Relaxed structures from a DFT study of gaseous SiCl3(OMe); name: trichloro(methoxy)silane

They can include metastable forms and fragments. An ion may have rearranged or come apart. Learned potentials proposed many of the starting structures.

The cation of SiCl3(OMe) (1 C, 3 Cl, 3 H, 1 O and 1 Si atoms, charge +1, doublet), relaxed in ωB97X-D3(BJ):
9
pbc="F F F"
Si 0.454 1.042 -0.889
Cl -0.87 1.782 -2.15
Cl 0.731 2.112 0.759
Cl 2.102 0.27 -1.673
C -0.445 -1.03 0.865
O -0.328 -0.486 -0.387
H 0.037 -0.458 1.655
H -1.544 -1.142 1.031
H -0.138 -2.091 0.79

The anion of SiCl3(OMe) (1 C, 3 Cl, 3 H, 1 O and 1 Si atoms, charge -1, doublet), relaxed in ωB97X-D3(BJ):
9
pbc="F F F"
Si 0.551 0.88 -0.982
Cl -1.662 1.47 -1.03
Cl 1.104 2.065 0.704
Cl 2.59 0.458 -1.813
C -0.556 -0.982 0.663
O 0.35 -0.645 -0.359
H -0.511 -0.265 1.49
H -1.584 -1.008 0.289
H -0.282 -1.974 1.039
